Relaxed surfaces of BaIr2Sb2 (P21/m)

Miller indices refer to the conventional cell with roughly a = 4.8 Å, b = 4.7 Å, c = 10.5 Å, beta = 91.7°. A slab's termination, or an adsorbate's site, needn't be the most stable one. Unless it was free, the lattice is the bulk crystal's, which may come from another functional.

A (100) slab (4 Ba, 8 Ir and 8 Sb atoms), relaxed in r2SCAN with the first 10 atoms held:
20
Lattice="4.6868 0 0 0 10.4109 0 0 0 23.3526" pbc="T T F"
Ir 3.515 0.091 10.186
Ba 1.172 7.847 10.441
Ir 1.172 3.999 10.535
Sb 3.515 5.253 10.472
Sb 1.172 1.287 10.688
Sb 3.515 9.268 12.665
Ir 3.515 6.556 12.818
Ba 3.515 2.708 12.911
Sb 1.172 5.301 12.881
Ir 1.172 0.053 13.167
Sb 3.515 9.13 7.901
Sb 1.172 5.239 8.022
Ba 3.515 2.513 8.066
Ir 3.515 6.457 8.194
Ir 1.172 10.235 8.563
Ir 3.515 0.319 14.789
Ir 1.172 4.098 15.159
Sb 3.515 5.316 15.331
Ba 1.172 8.042 15.287
Sb 1.172 1.424 15.452

A (100) slab (4 Ba, 8 Ir and 8 Sb atoms), relaxed in r2SCAN with the first 10 atoms held:
20
Lattice="4.6868 0 0 0 10.4109 0 0 0 23.3526" pbc="T T F"
Sb 3.515 9.13 6.651
Ba 3.515 2.513 6.816
Sb 1.172 5.239 6.772
Ir 3.515 6.457 6.944
Ir 1.172 10.235 7.313
Ir 3.515 0.091 8.936
Sb 3.515 5.253 9.222
Ba 1.172 7.847 9.191
Ir 1.172 3.999 9.285
Sb 1.172 1.287 9.438
Sb 3.515 9.188 11.392
Sb 1.172 5.307 11.632
Ir 3.515 6.528 11.622
Ba 3.515 2.689 11.665
Ir 1.172 0.027 11.79
Ir 3.515 0.264 13.483
Ir 1.172 4.048 13.895
Ba 1.172 8.018 14.036
Sb 1.172 1.357 14.128
Sb 3.515 5.273 14.099

A (100) slab with C added as an adsorbate (8 Ba, 1 C, 16 Ir and 16 Sb atoms), relaxed in r2SCAN with the first 20 atoms held:
41
Lattice="9.3736 0 0 0 10.4109 0 0 0 23.3526" pbc="T T F"
Sb 3.515 9.13 6.651
Sb 8.202 9.13 6.651
Ba 3.515 2.513 6.816
Ba 8.202 2.513 6.816
Sb 1.172 5.239 6.772
Sb 5.858 5.239 6.772
Ir 3.515 6.457 6.944
Ir 8.202 6.457 6.944
Ir 1.172 10.235 7.313
Ir 5.858 10.235 7.313
Ir 3.515 0.091 8.936
Ir 8.202 0.091 8.936
Sb 3.515 5.253 9.222
Sb 8.202 5.253 9.222
Ba 1.172 7.847 9.191
Ba 5.858 7.847 9.191
Ir 1.172 3.999 9.285
Ir 5.858 3.999 9.285
Sb 1.172 1.287 9.438
Sb 5.858 1.287 9.438
Sb 8.185 9.179 11.316
Sb 3.424 9.191 11.4
Ba 3.486 2.674 11.649
Sb 1.178 5.323 11.644
Sb 5.875 5.28 11.625
Ir 3.534 6.515 11.632
Ir 8.201 6.537 11.587
Ir 5.758 0.027 11.75
Ba 8.284 2.677 11.752
Ir 1.093 0.003 12.188
Ir 7.95 0.131 13.48
Ir 3.601 0.287 13.515
C 0.341 0.61 13.869
Ir 5.961 4.066 13.894
Ir 1.235 4.204 13.971
Sb 3.631 5.268 14.104
Sb 8.225 5.388 14.124
Ba 1.225 7.953 14.125
Ba 5.848 8.014 14.06
Sb 5.819 1.448 14.155
Sb 1.877 1.809 14.776

A (100) slab with O added as an adsorbate (8 Ba, 16 Ir, 1 O and 16 Sb atoms), relaxed in r2SCAN with the first 20 atoms held:
41
Lattice="9.3736 0 0 0 10.4109 0 0 0 23.3526" pbc="T T F"
Sb 3.515 9.13 6.651
Sb 8.202 9.13 6.651
Ba 3.515 2.513 6.816
Ba 8.202 2.513 6.816
Sb 1.172 5.239 6.772
Sb 5.858 5.239 6.772
Ir 3.515 6.457 6.944
Ir 8.202 6.457 6.944
Ir 1.172 10.235 7.313
Ir 5.858 10.235 7.313
Ir 3.515 0.091 8.936
Ir 8.202 0.091 8.936
Sb 3.515 5.253 9.222
Sb 8.202 5.253 9.222
Ba 1.172 7.847 9.191
Ba 5.858 7.847 9.191
Ir 1.172 3.999 9.285
Ir 5.858 3.999 9.285
Sb 1.172 1.287 9.438
Sb 5.858 1.287 9.438
Sb 3.515 9.195 11.394
Sb 8.202 9.182 11.434
Sb 1.164 5.307 11.637
Sb 5.866 5.307 11.637
Ir 3.515 6.504 11.602
Ir 8.202 6.536 11.598
Ba 3.515 2.694 11.66
Ba 8.202 2.69 11.669
Ir 1.162 0.035 11.794
Ir 5.868 0.035 11.794
Ir 3.515 0.303 13.468
Ir 8.202 0.297 13.49
Ir 1.136 4.103 13.927
Ir 5.894 4.103 13.927
Sb 3.515 5.281 14.05
Sb 1.176 1.394 14.113
Sb 5.854 1.394 14.113
Sb 8.202 5.378 14.061
Ba 1.38 8.042 14.299
Ba 5.65 8.042 14.299
O 3.515 6.956 15.122

A (100) slab with O added as an adsorbate (8 Ba, 16 Ir, 1 O and 16 Sb atoms), relaxed in r2SCAN with the first 20 atoms held:
41
Lattice="9.3736 0 0 0 10.4109 0 0 0 23.3526" pbc="T T F"
Sb 3.515 9.13 6.651
Sb 8.202 9.13 6.651
Ba 3.515 2.513 6.816
Ba 8.202 2.513 6.816
Sb 1.172 5.239 6.772
Sb 5.858 5.239 6.772
Ir 3.515 6.457 6.944
Ir 8.202 6.457 6.944
Ir 1.172 10.235 7.313
Ir 5.858 10.235 7.313
Ir 3.515 0.091 8.936
Ir 8.202 0.091 8.936
Sb 3.515 5.253 9.222
Sb 8.202 5.253 9.222
Ba 1.172 7.847 9.191
Ba 5.858 7.847 9.191
Ir 1.172 3.999 9.285
Ir 5.858 3.999 9.285
Sb 1.172 1.287 9.438
Sb 5.858 1.287 9.438
Sb 3.474 9.164 11.365
Sb 8.174 9.179 11.403
Ba 3.51 2.677 11.636
Sb 5.851 5.286 11.633
Ir 3.5 6.515 11.613
Ir 8.194 6.519 11.63
Ir 5.827 0.04 11.733
Ba 8.206 2.619 11.728
Sb 1.157 5.288 11.656
Ir 1.138 0.01 11.807
Ir 3.513 0.206 13.465
Ir 7.943 0.065 13.597
Ir 1.145 4.006 13.908
Ir 5.842 4.02 13.878
Sb 1.307 1.341 14.125
Sb 5.749 1.344 14.142
Sb 3.477 5.27 14.082
Sb 8.178 5.272 14.089
Ba 5.811 7.993 14.059
Ba 1.095 8.104 14.214
O 0.004 10.398 14.996

A (100) slab (8 Ba, 16 Ir and 16 Sb atoms), relaxed in r2SCAN with the first 20 atoms held:
40
Lattice="9.3736 0 0 0 10.4109 0 0 0 23.3526" pbc="T T F"
Sb 3.515 9.13 6.651
Sb 8.202 9.13 6.651
Ba 3.515 2.513 6.816
Ba 8.202 2.513 6.816
Sb 1.172 5.239 6.772
Sb 5.858 5.239 6.772
Ir 3.515 6.457 6.944
Ir 8.202 6.457 6.944
Ir 1.172 10.235 7.313
Ir 5.858 10.235 7.313
Ir 3.515 0.091 8.936
Ir 8.202 0.091 8.936
Sb 3.515 5.253 9.222
Sb 8.202 5.253 9.222
Ba 1.172 7.847 9.191
Ba 5.858 7.847 9.191
Ir 1.172 3.999 9.285
Ir 5.858 3.999 9.285
Sb 1.172 1.287 9.438
Sb 5.858 1.287 9.438
Sb 3.515 9.193 11.392
Sb 8.202 9.199 11.394
Sb 1.17 5.295 11.634
Sb 5.861 5.295 11.634
Ir 3.515 6.525 11.625
Ir 8.202 6.534 11.611
Ba 3.515 2.679 11.671
Ba 8.202 2.681 11.674
Ir 1.173 0.029 11.795
Ir 5.858 0.029 11.795
Ir 3.515 0.25 13.499
Ir 8.202 0.259 13.499
Ir 1.164 4.042 13.893
Ir 5.866 4.042 13.893
Ba 1.173 8.012 14.044
Ba 5.857 8.012 14.044
Sb 1.175 1.344 14.139
Sb 5.856 1.344 14.139
Sb 3.515 5.281 14.093
Sb 8.202 5.306 14.093

A (100) slab (8 Ba, 16 Ir and 16 Sb atoms), relaxed in HSE06+D4 with the first 20 atoms held:
40
Lattice="9.3736 0 0 0 10.4109 0 0 0 23.3526" pbc="T T F"
Sb 3.515 9.13 6.651
Sb 8.202 9.13 6.651
Ba 3.515 2.513 6.816
Ba 8.202 2.513 6.816
Sb 1.172 5.239 6.772
Sb 5.858 5.239 6.772
Ir 3.515 6.457 6.944
Ir 8.202 6.457 6.944
Ir 1.172 10.235 7.313
Ir 5.858 10.235 7.313
Ir 3.515 0.091 8.936
Ir 8.202 0.091 8.936
Sb 3.515 5.253 9.222
Sb 8.202 5.253 9.222
Ba 1.172 7.847 9.191
Ba 5.858 7.847 9.191
Ir 1.172 3.999 9.285
Ir 5.858 3.999 9.285
Sb 1.172 1.287 9.438
Sb 5.858 1.287 9.438
Sb 3.515 9.176 11.33
Sb 8.202 9.176 11.33
Ba 3.515 2.697 11.604
Ba 8.202 2.697 11.604
Sb 1.172 5.307 11.57
Sb 5.858 5.307 11.57
Ir 3.515 6.546 11.552
Ir 8.202 6.546 11.552
Ir 1.172 10.405 11.674
Ir 5.858 10.405 11.674
Ir 3.515 0.26 13.383
Ir 8.202 0.26 13.383
Ir 1.172 4.024 13.78
Ir 5.858 4.024 13.78
Ba 1.172 7.969 13.933
Ba 5.858 7.969 13.933
Sb 1.172 1.326 13.974
Sb 5.858 1.326 13.974
Sb 3.515 5.28 13.965
Sb 8.202 5.28 13.965

A (100) slab with C added as an adsorbate (8 Ba, 1 C, 16 Ir and 16 Sb atoms), relaxed in HSE06+D4 with the first 20 atoms held:
41
Lattice="9.3736 0 0 0 10.4109 0 0 0 23.3526" pbc="T T F"
Sb 3.515 9.13 6.651
Sb 8.202 9.13 6.651
Ba 3.515 2.513 6.816
Ba 8.202 2.513 6.816
Sb 1.172 5.239 6.772
Sb 5.858 5.239 6.772
Ir 3.515 6.457 6.944
Ir 8.202 6.457 6.944
Ir 1.172 10.235 7.313
Ir 5.858 10.235 7.313
Ir 3.515 0.091 8.936
Ir 8.202 0.091 8.936
Sb 3.515 5.253 9.222
Sb 8.202 5.253 9.222
Ba 1.172 7.847 9.191
Ba 5.858 7.847 9.191
Ir 1.172 3.999 9.285
Ir 5.858 3.999 9.285
Sb 1.172 1.287 9.438
Sb 5.858 1.287 9.438
Sb 8.219 9.18 11.246
Sb 3.404 9.194 11.328
Ir 8.206 6.568 11.509
Ba 3.495 2.69 11.551
Sb 1.184 5.341 11.569
Sb 5.884 5.3 11.562
Ir 3.542 6.534 11.568
Ir 5.771 10.401 11.633
Ba 8.288 2.698 11.668
Ir 1.082 0.025 12.113
Ir 7.942 0.142 13.367
Ir 3.627 0.289 13.39
C 0.32 0.609 13.781
Ir 5.981 4.06 13.793
Ir 1.234 4.215 13.864
Ba 5.859 7.995 13.939
Sb 5.815 1.451 13.986
Sb 3.644 5.234 13.956
Sb 8.233 5.396 13.975
Ba 1.229 7.92 13.982
Sb 1.888 1.816 14.574

A (100) slab with O added as an adsorbate (8 Ba, 16 Ir, 1 O and 16 Sb atoms), relaxed in HSE06+D4 with the first 20 atoms held:
41
Lattice="9.3736 0 0 0 10.4109 0 0 0 23.3526" pbc="T T F"
Sb 3.515 9.13 6.651
Sb 8.202 9.13 6.651
Ba 3.515 2.513 6.816
Ba 8.202 2.513 6.816
Sb 1.172 5.239 6.772
Sb 5.858 5.239 6.772
Ir 3.515 6.457 6.944
Ir 8.202 6.457 6.944
Ir 1.172 10.235 7.313
Ir 5.858 10.235 7.313
Ir 3.515 0.091 8.936
Ir 8.202 0.091 8.936
Sb 3.515 5.253 9.222
Sb 8.202 5.253 9.222
Ba 1.172 7.847 9.191
Ba 5.858 7.847 9.191
Ir 1.172 3.999 9.285
Ir 5.858 3.999 9.285
Sb 1.172 1.287 9.438
Sb 5.858 1.287 9.438
Sb 3.515 9.179 11.33
Sb 8.202 9.168 11.377
Ir 3.515 6.528 11.531
Ir 8.202 6.554 11.539
Ba 3.515 2.715 11.593
Ba 8.202 2.709 11.591
Sb 1.162 5.325 11.575
Sb 5.868 5.325 11.575
Ir 1.162 0.002 11.672
Ir 5.868 0.002 11.672
Ir 3.515 0.303 13.362
Ir 8.202 0.306 13.385
Ir 1.14 4.087 13.821
Ir 5.89 4.087 13.821
Sb 1.178 1.375 13.944
Sb 5.852 1.375 13.944
Sb 3.515 5.282 13.916
Sb 8.202 5.361 13.932
Ba 1.387 8.003 14.175
Ba 5.643 8.003 14.175
O 3.515 6.932 15.003
